Relaxed point defects in MgTiO3 (R-3)

Each is one defect in a periodic cell, named by the atoms that it adds and removes. Nearby atoms may have rearranged, and its site needn't be the most stable one. Unless it was free, the lattice is the bulk crystal's, which may come from another functional.

Ga in place of one Ti atom (GaMg16O48Ti15, charge -1), relaxed in r2SCAN:
80
Lattice="-5.0537 -8.7533 0 -10.1075 0 0 -5.0537 -2.9178 -9.2528" pbc="T T T"
Ti -15.162 -8.75 -8.944
Ti -10.098 -8.753 -8.947
Ti -12.639 -4.382 -8.945
Ti -7.584 -4.366 -8.945
O -14.178 -10.125 -8.14
O -9.122 -10.131 -8.142
O -16.845 -8.914 -8.141
O -11.789 -8.913 -8.146
O -14.464 -7.211 -8.14
O -9.412 -7.21 -8.135
O -11.651 -5.749 -8.133
O -6.599 -5.749 -8.146
O -14.324 -4.537 -8.145
O -9.264 -4.539 -8.135
O -11.934 -2.836 -8.149
O -6.879 -2.83 -8.143
Mg -12.629 -7.295 -7.218
Mg -7.584 -7.284 -7.219
Mg -10.113 -2.918 -7.219
Mg -5.055 -2.916 -7.189
Mg -17.688 -10.204 -6.646
Mg -12.635 -10.212 -6.643
Mg -15.157 -5.835 -6.644
Mg -10.108 -5.831 -6.613
O -8.425 -8.578 -5.755
O -13.326 -5.917 -5.753
O -5.891 -4.226 -5.753
O -13.61 -2.983 -5.757
O -8.572 -3.003 -5.756
O -15.861 -10.285 -5.749
O -10.822 -10.293 -5.748
O -13.482 -8.59 -5.749
O -16.143 -7.376 -5.747
O -11.091 -7.384 -5.727
O -8.271 -5.907 -5.725
O -10.962 -4.205 -5.724
Ti -15.16 -8.751 -4.933
Ti -10.091 -8.798 -4.92
Ti -12.693 -4.358 -4.922
Ti -7.544 -4.333 -4.922
Ti -12.612 -7.291 -4.32
Ti -7.59 -7.274 -4.322
Ti -10.118 -2.94 -4.322
Ga -5.057 -2.914 -4.304
O -11.66 -8.67 -3.504
O -6.596 -8.659 -3.517
O -14.312 -7.461 -3.518
O -9.26 -7.443 -3.51
O -11.927 -5.764 -3.506
O -6.877 -5.758 -3.505
O -9.142 -4.294 -3.505
O -4.035 -4.322 -3.511
O -11.791 -3.071 -3.506
O -6.786 -3.094 -3.509
O -9.42 -1.378 -3.521
O -4.346 -1.327 -3.51
Mg -10.108 -5.834 -2.602
Mg -5.036 -5.816 -2.632
Mg -7.58 -1.478 -2.631
Mg -2.55 -1.448 -2.631
Mg -10.102 -8.772 -2.043
Mg -15.162 -8.748 -2.039
Mg -12.654 -4.367 -2.043
Mg -7.565 -4.357 -2.042
O -13.333 -8.835 -1.119
O -8.277 -8.824 -1.103
O -10.944 -7.136 -1.111
O -5.894 -7.124 -1.117
O -13.615 -5.92 -1.105
O -8.561 -5.904 -1.112
O -10.817 -4.456 -1.109
O -5.744 -4.455 -1.106
O -8.432 -2.751 -1.104
O -3.373 -2.743 -1.107
O -11.097 -1.536 -1.12
O -6.043 -1.545 -1.108
Ti -12.631 -7.301 -0.312
Ti -7.576 -7.281 -0.309
Ti -10.12 -2.909 -0.311
Ti -5.054 -2.913 -0.305

Ga in place of one Ti atom (GaMg16O48Ti15, charge +1), loosely relaxed in r2SCAN:
80
Lattice="-5.0537 -8.7533 0 -10.1075 0 0 -5.0537 -2.9178 -9.2528" pbc="T T T"
Ti -10.085 -8.73 -8.959
Ti -15.136 -8.759 -8.936
Ti -12.605 -4.366 -8.944
Ti -7.543 -4.362 -8.92
O -9.075 -10.086 -8.161
O -9.39 -7.198 -8.154
O -11.62 -5.75 -8.166
O -9.24 -4.546 -8.156
O -11.918 -2.818 -8.154
O -14.148 -10.131 -8.121
O -16.823 -8.896 -8.15
O -11.758 -8.926 -8.136
O -14.418 -7.222 -8.146
O -6.552 -5.74 -8.099
O -14.296 -4.529 -8.119
O -6.836 -2.873 -8.066
Mg -12.579 -7.3 -7.251
Mg -10.089 -2.923 -7.255
Mg -4.96 -2.844 -7.252
Mg -7.571 -7.276 -7.229
Mg -17.665 -10.176 -6.653
Mg -15.089 -5.944 -6.681
Mg -10.065 -5.829 -6.667
Mg -12.632 -10.217 -6.623
O -8.435 -8.558 -5.762
O -13.268 -5.949 -5.816
O -10.968 -4.213 -5.787
O -15.854 -10.31 -5.723
O -10.821 -10.308 -5.739
O -13.482 -8.587 -5.727
O -16.149 -7.403 -5.737
O -11.073 -7.348 -5.737
O -8.225 -5.877 -5.731
O -8.577 -3.023 -5.726
O -13.618 -2.945 -5.744
O -5.644 -4.553 -5.342
Ti -12.638 -4.367 -5.049
Ti -15.161 -8.733 -4.913
Ti -10.09 -8.7 -4.929
Ti -7.704 -4.346 -4.754
Ti -12.652 -7.285 -4.338
Ti -7.584 -7.29 -4.318
Ti -10.194 -2.865 -4.333
Ga -5.138 -2.662 -4.297
O -4.684 -4.547 -4.154
O -6.599 -8.661 -3.504
O -11.671 -8.636 -3.521
O -14.334 -7.48 -3.52
O -9.299 -7.426 -3.547
O -12.09 -5.669 -3.511
O -9.188 -4.3 -3.527
O -11.9 -3.115 -3.543
O -6.822 -3.056 -3.511
O -9.457 -1.402 -3.488
O -4.319 -1.269 -3.465
O -7.004 -5.79 -3.407
Mg -5.148 -5.912 -2.605
Mg -10.13 -5.844 -2.605
Mg -7.593 -1.438 -2.608
Mg -2.542 -1.444 -2.594
Mg -15.168 -8.767 -1.998
Mg -10.087 -8.746 -2.016
Mg -7.561 -4.347 -1.954
Mg -12.514 -4.378 -1.908
O -13.615 -5.902 -1.161
O -5.704 -4.455 -1.155
O -13.326 -8.823 -1.115
O -8.252 -8.832 -1.067
O -10.939 -7.109 -1.128
O -5.877 -7.144 -1.093
O -8.544 -5.926 -1.096
O -10.733 -4.452 -1.105
O -3.356 -2.783 -1.15
O -8.413 -2.729 -1.102
O -11.094 -1.558 -1.108
O -6.028 -1.531 -1.12
Ti -12.629 -7.281 -0.328
Ti -7.565 -7.28 -0.288
Ti -10.074 -2.895 -0.285
Ti -5.032 -2.898 -0.331

Ga in place of one Ti atom (GaMg16O48Ti15, charge +3), loosely relaxed in r2SCAN:
80
Lattice="-5.0537 -8.7533 0 -10.1075 0 0 -5.0537 -2.9178 -9.2528" pbc="T T T"
Ti -15.128 -8.76 -8.952
Ti -7.47 -4.369 -8.992
Ti -10.038 -8.855 -8.894
Ti -12.619 -4.361 -8.926
O -16.833 -8.922 -8.186
O -11.784 -8.875 -8.219
O -9.414 -7.22 -8.235
O -11.613 -5.753 -8.175
O -9.23 -4.539 -8.194
O -9.091 -10.151 -8.092
O -14.143 -10.14 -8.145
O -14.443 -7.225 -8.139
O -6.554 -5.745 -8.131
O -14.292 -4.559 -8.12
O -6.867 -2.85 -8.139
O -11.918 -2.816 -8.144
Mg -12.61 -7.28 -7.257
Mg -7.557 -7.307 -7.292
Mg -5.048 -2.952 -7.295
Mg -10.065 -2.914 -7.259
Mg -12.634 -10.191 -6.665
Mg -10.069 -5.894 -6.713
Mg -17.647 -10.211 -6.635
Mg -15.134 -5.834 -6.614
O -10.813 -10.211 -5.853
O -8.412 -8.562 -5.777
O -16.134 -7.399 -5.75
O -8.247 -5.927 -5.829
O -10.833 -4.246 -5.827
O -15.809 -10.327 -5.728
O -13.465 -8.562 -5.748
O -11.094 -7.324 -5.743
O -13.326 -5.895 -5.716
O -13.555 -3.04 -5.692
O -8.485 -2.989 -5.668
O -5.819 -4.189 -5.625
Ti -15.142 -8.749 -4.953
Ti -7.583 -4.497 -4.966
Ti -12.422 -4.393 -5.029
Ti -10.102 -8.682 -4.949
Ga -5.018 -2.688 -4.66
Ti -7.562 -7.38 -4.351
Ti -12.666 -7.301 -4.348
Ti -10.03 -2.872 -4.319
O -9.265 -7.454 -3.563
O -6.903 -5.785 -3.55
O -9.09 -4.33 -3.558
O -11.793 -3.145 -3.564
O -4.339 -1.356 -3.569
O -6.573 -8.696 -3.518
O -11.65 -8.643 -3.539
O -14.327 -7.498 -3.521
O -12.07 -5.672 -3.502
O -9.357 -1.396 -3.482
O -6.563 -3.135 -3.299
Mg -10.154 -5.878 -2.666
Mg -2.548 -1.506 -2.667
Mg -5.177 -6.069 -2.57
O -5.402 -3.715 -2.558
Mg -7.548 -1.366 -2.523
Mg -10.048 -8.76 -2.073
Mg -15.16 -8.818 -1.997
Mg -7.841 -4.424 -2.002
Mg -12.488 -4.408 -1.88
O -5.912 -4.345 -1.321
O -10.966 -7.13 -1.172
O -3.341 -2.808 -1.152
O -8.238 -8.862 -1.131
O -13.341 -8.829 -1.084
O -5.867 -7.161 -1.076
O -8.596 -6.002 -1.145
O -13.68 -5.9 -1.141
O -10.687 -4.472 -1.127
O -8.405 -2.724 -1.111
O -11.088 -1.589 -1.122
O -6.013 -1.476 -1.095
Ti -12.585 -7.297 -0.333
Ti -7.59 -7.317 -0.308
Ti -10.053 -2.926 -0.267
Ti -4.967 -2.746 -0.257

Ga in place of one Ti atom (GaMg16O48Ti15, atomic moments summing to 0.9 μB), loosely relaxed in r2SCAN:
80
Lattice="-5.0537 -8.7533 0 -10.1075 0 0 -5.0537 -2.9178 -9.2528" pbc="T T T"
Ti -15.163 -8.753 -8.944
Ti -10.103 -8.754 -8.947
Ti -12.639 -4.38 -8.942
Ti -7.576 -4.369 -8.94
O -14.175 -10.124 -8.137
O -9.121 -10.127 -8.14
O -16.843 -8.918 -8.135
O -11.79 -8.914 -8.144
O -14.468 -7.211 -8.142
O -9.412 -7.212 -8.136
O -6.597 -5.752 -8.14
O -11.651 -5.749 -8.136
O -14.321 -4.539 -8.143
O -9.262 -4.542 -8.136
O -11.933 -2.836 -8.145
O -6.881 -2.832 -8.138
Mg -12.638 -7.295 -7.235
Mg -7.582 -7.292 -7.236
Mg -10.107 -2.92 -7.234
Mg -5.053 -2.914 -7.214
Mg -17.684 -10.207 -6.649
Mg -12.635 -10.211 -6.649
Mg -15.16 -5.836 -6.65
Mg -10.115 -5.832 -6.641
O -13.327 -5.916 -5.753
O -13.608 -2.984 -5.757
O -15.854 -10.29 -5.739
O -10.822 -10.293 -5.74
O -13.48 -8.586 -5.743
O -8.433 -8.583 -5.734
O -16.151 -7.379 -5.741
O -11.1 -7.376 -5.733
O -8.285 -5.924 -5.733
O -10.949 -4.208 -5.725
O -5.895 -4.227 -5.749
O -8.564 -3.008 -5.743
Ti -10.127 -8.77 -4.931
Ti -15.156 -8.741 -4.932
Ti -12.676 -4.368 -4.934
Ti -7.556 -4.379 -4.941
Ga -5.043 -2.922 -4.365
Ti -12.627 -7.288 -4.321
Ti -7.576 -7.297 -4.313
Ti -10.123 -2.903 -4.332
O -11.656 -8.663 -3.506
O -6.599 -8.671 -3.509
O -14.317 -7.461 -3.519
O -9.263 -7.451 -3.511
O -11.932 -5.751 -3.516
O -6.879 -5.755 -3.514
O -9.108 -4.277 -3.513
O -4.048 -4.314 -3.519
O -11.792 -3.07 -3.505
O -6.781 -3.079 -3.497
O -9.414 -1.373 -3.515
O -4.36 -1.335 -3.499
Mg -10.107 -5.829 -2.596
Mg -5.04 -5.822 -2.618
Mg -7.584 -1.457 -2.607
Mg -2.543 -1.456 -2.6
Mg -10.105 -8.753 -2.019
Mg -15.163 -8.749 -2.021
Mg -12.649 -4.369 -2.029
Mg -7.562 -4.366 -2.015
O -13.332 -8.832 -1.114
O -8.278 -8.827 -1.103
O -10.949 -7.126 -1.111
O -5.895 -7.122 -1.117
O -13.616 -5.919 -1.11
O -8.563 -5.911 -1.115
O -10.81 -4.456 -1.117
O -5.739 -4.454 -1.112
O -8.429 -2.75 -1.108
O -3.372 -2.745 -1.111
O -11.097 -1.538 -1.113
O -6.039 -1.544 -1.116
Ti -12.635 -7.295 -0.308
Ti -7.577 -7.284 -0.309
Ti -10.113 -2.914 -0.308
Ti -5.048 -2.912 -0.307

Ga in place of one Ti atom (GaMg16O48Ti15, charge +2, atomic moments summing to 0.8 μB), loosely relaxed in r2SCAN:
80
Lattice="-5.0537 -8.7533 0 -10.1075 0 0 -5.0537 -2.9178 -9.2528" pbc="T T T"
Ti -10.091 -8.738 -8.973
Ti -15.135 -8.772 -8.932
Ti -12.612 -4.363 -8.935
Ti -7.542 -4.371 -8.913
O -9.083 -10.074 -8.153
O -9.403 -7.2 -8.18
O -11.626 -5.755 -8.175
O -9.247 -4.545 -8.156
O -14.146 -10.14 -8.107
O -16.823 -8.91 -8.145
O -11.764 -8.925 -8.145
O -14.424 -7.229 -8.145
O -6.556 -5.747 -8.088
O -14.297 -4.542 -8.116
O -6.839 -2.874 -8.069
O -11.926 -2.821 -8.142
Mg -12.588 -7.302 -7.262
Mg -7.577 -7.297 -7.256
Mg -10.092 -2.922 -7.259
Mg -4.957 -2.85 -7.289
Mg -15.092 -5.952 -6.684
Mg -10.097 -5.843 -6.713
Mg -17.649 -10.178 -6.65
Mg -12.615 -10.207 -6.637
O -10.805 -10.289 -5.76
O -13.274 -5.934 -5.803
O -8.275 -5.916 -5.759
O -10.919 -4.214 -5.773
O -13.599 -2.958 -5.752
O -15.824 -10.329 -5.71
O -13.473 -8.58 -5.729
O -8.429 -8.561 -5.744
O -16.155 -7.413 -5.729
O -11.084 -7.341 -5.744
O -8.481 -3.011 -5.643
O -5.671 -4.546 -5.356
Ti -12.588 -4.376 -5.046
Ti -15.141 -8.738 -4.917
Ti -10.111 -8.675 -4.923
Ti -7.72 -4.497 -4.786
Ga -5.001 -2.628 -4.414
Ti -7.578 -7.374 -4.312
Ti -12.663 -7.277 -4.335
Ti -10.164 -2.86 -4.303
O -4.767 -4.518 -4.162
O -6.763 -2.988 -3.564
O -6.591 -8.689 -3.491
O -11.667 -8.625 -3.523
O -14.342 -7.477 -3.523
O -9.293 -7.436 -3.541
O -12.09 -5.662 -3.513
O -9.151 -4.314 -3.505
O -11.878 -3.116 -3.54
O -9.427 -1.394 -3.473
O -4.307 -1.261 -3.464
O -7.013 -5.792 -3.435
Mg -10.144 -5.855 -2.598
Mg -5.159 -5.918 -2.602
Mg -2.538 -1.463 -2.57
Mg -7.596 -1.374 -2.55
Mg -15.175 -8.769 -1.979
Mg -10.08 -8.743 -2.005
Mg -12.514 -4.383 -1.895
Mg -7.634 -4.397 -1.911
O -13.627 -5.902 -1.161
O -5.742 -4.432 -1.209
O -13.343 -8.818 -1.091
O -8.25 -8.844 -1.066
O -10.951 -7.113 -1.126
O -5.89 -7.138 -1.1
O -8.569 -5.96 -1.093
O -10.731 -4.46 -1.102
O -3.36 -2.787 -1.15
O -8.414 -2.728 -1.111
O -11.095 -1.565 -1.094
O -6.039 -1.522 -1.13
Ti -5.039 -2.894 -0.351
Ti -12.631 -7.274 -0.319
Ti -7.57 -7.298 -0.28
Ti -10.076 -2.904 -0.28
